Relaxed surfaces of Ca2LaCd3 (Cmmm)

Miller indices refer to the conventional cell with roughly a = 5.5 Å, b = 16.3 Å, c = 3.9 Å. A slab's termination, or an adsorbate's site, needn't be the most stable one. Unless it was free, the lattice is the bulk crystal's, which may come from another functional.

A (010) slab (2 Ca, 3 Cd and 1 La atoms), relaxed in RPBE:
6
Lattice="3.9305 0 0 0 5.6135 0 0 0 21.2645" pbc="T T F"
Cd 1.965 0 7.9
Ca 0 2.807 7.91
La 0 0 10.632
Cd 1.965 2.807 10.632
Cd 1.965 0 13.365
Ca 0 2.807 13.355

A (010) slab with N added as an adsorbate (4 Ca, 6 Cd, 2 La and 1 N atoms), relaxed in RPBE with the first 8 atoms held:
13
Lattice="3.9305 5.6135 0 -3.9305 5.6135 0 0 0 21.2645" pbc="T T F"
Cd -1.965 5.614 6.65
Cd 1.965 5.614 6.65
Ca 0 2.807 6.66
Ca 0 8.42 6.66
La 0 0 9.382
Cd -1.965 2.807 9.382
Cd 1.965 2.807 9.382
La 0 5.614 9.382
N -1.965 2.807 11.731
Ca 0.147 2.807 12.21
Cd -1.965 5.446 12.203
Cd 1.965 5.781 12.203
Ca -0.147 8.42 12.21

A (010) slab with N added as an adsorbate (4 Ca, 6 Cd, 2 La and 1 N atoms), relaxed in RPBE with the first 8 atoms held:
13
Lattice="3.9305 5.6135 0 -3.9305 5.6135 0 0 0 21.2645" pbc="T T F"
Cd -1.965 5.614 6.65
Cd 1.965 5.614 6.65
Ca 0 2.807 6.66
Ca 0 8.42 6.66
La 0 0 9.382
Cd -1.965 2.807 9.382
Cd 1.965 2.807 9.382
La 0 5.614 9.382
N 1.96 6.453 10.619
Ca -0.18 2.097 12.078
Cd -1.98 4.944 12.077
Ca 0.197 7.683 12.09
Cd 2.001 4.601 12.224
